Relaxed structures: Fm-3m Al(100) on Ima2 Sr2In2O5(100)

9 cells of Al(100) on 2 of Sr2In2O5(100), with [01-1] along [01-1]; the film is strained by +1.5% and −2.5% in the plane and +0.7% along its normal. The learned potential PET-MAD placed the film on the substrate, for up to three pairs of terminations. DFT then relaxed up to 6 Å on each side of the interface, with the rest of the substrate held and the rest of the film rigid, and the same atoms of each slab alone.

The strained slab of Fm-3m Al(100) alone (Al54), relaxed in r2SCAN+rVV10:
54
Lattice="5.8194 6.0588 0 -5.8194 6.0588 0 0 0 24" pbc="T T F"
Al 0.038 0.212 7.08
Al -1.902 2.232 7.08
Al 1.978 2.232 7.08
Al -3.842 4.251 7.08
Al 0.038 4.251 7.08
Al 3.918 4.251 7.08
Al -1.902 6.271 7.08
Al 1.978 6.271 7.08
Al 0.038 8.291 7.08
Al 0.038 2.232 9.061
Al -1.902 4.252 9.061
Al 1.978 4.252 9.061
Al -3.842 6.271 9.061
Al 0.038 6.271 9.061
Al 3.918 6.271 9.061
Al -1.902 8.291 9.061
Al 1.978 8.291 9.061
Al 0.038 10.31 9.061
Al 0.038 0.212 10.984
Al -1.902 2.232 10.984
Al 1.978 2.232 10.984
Al -3.842 4.252 10.984
Al 0.038 4.252 10.984
Al 3.918 4.252 10.984
Al -1.902 6.271 10.984
Al 1.978 6.271 10.984
Al 0.038 8.291 10.984
Al 0.038 2.232 13.013
Al -1.902 4.251 13.013
Al 1.978 4.251 13.013
Al -3.842 6.271 13.013
Al 0.038 6.271 13.013
Al 3.917 6.271 13.013
Al -1.902 8.29 13.013
Al 1.978 8.29 13.013
Al 0.038 10.31 13.013
Al 0.039 0.212 15.034
Al -1.901 2.232 15.034
Al 1.979 2.232 15.034
Al -3.841 4.251 15.034
Al 0.039 4.251 15.034
Al 3.919 4.251 15.034
Al -1.901 6.271 15.034
Al 1.979 6.271 15.034
Al 0.039 8.29 15.034
Al 0.04 2.231 17.074
Al -1.9 4.251 17.074
Al 1.98 4.251 17.074
Al -3.84 6.271 17.074
Al 0.04 6.271 17.074
Al 3.919 6.271 17.074
Al -1.9 8.29 17.074
Al 1.98 8.29 17.074
Al 0.04 10.31 17.074
